Relaxed structures from a DFT study of a free-standing (100) film of 5 cation layers cut from brookite (Pbca) TiO2; indexed on a 9.2 × 5.4 × 5.1 Å cell, bare

They can include metastable forms, forms that only their symmetry keeps from distorting, and reference structures, such as a clean host or a free molecule. Many lattices were held, and may come from another functional. Learned potentials proposed many of the starting structures, and made any amorphous part.

A film (20 O and 10 Ti atoms), relaxed in r2SCAN+rVV10:
30
Lattice="5.1229 0 0 0 5.4414 0 0 0 25.1" pbc="T T F"
O 3.55 3.558 7.013
O 0.989 4.644 7.013
Ti 2.107 3.57 8.05
Ti 4.668 4.631 8.05
O 0.284 3.298 9.02
O 2.845 4.902 9.022
O 0.211 0.658 9.267
O 2.773 2.102 9.267
Ti 1.824 0.636 10.254
Ti 4.386 2.125 10.255
O 3.516 0.836 11.352
O 0.955 1.925 11.352
O 4.175 3.546 11.492
O 1.613 4.658 11.492
Ti 0.719 3.335 12.584
Ti 3.28 4.869 12.586
O 2.372 3.329 13.513
O 4.933 4.876 13.512
O 2.375 0.621 13.876
O 4.936 2.143 13.876
Ti 0.687 0.665 14.805
Ti 3.248 2.1 14.806
O 3.537 3.562 15.94
O 0.975 4.644 15.941
O 4.233 0.87 15.967
O 1.672 1.895 15.967
Ti 1.734 3.502 17.082
Ti 4.295 4.705 17.082
O 0.255 3.564 18.087
O 2.817 4.643 18.087
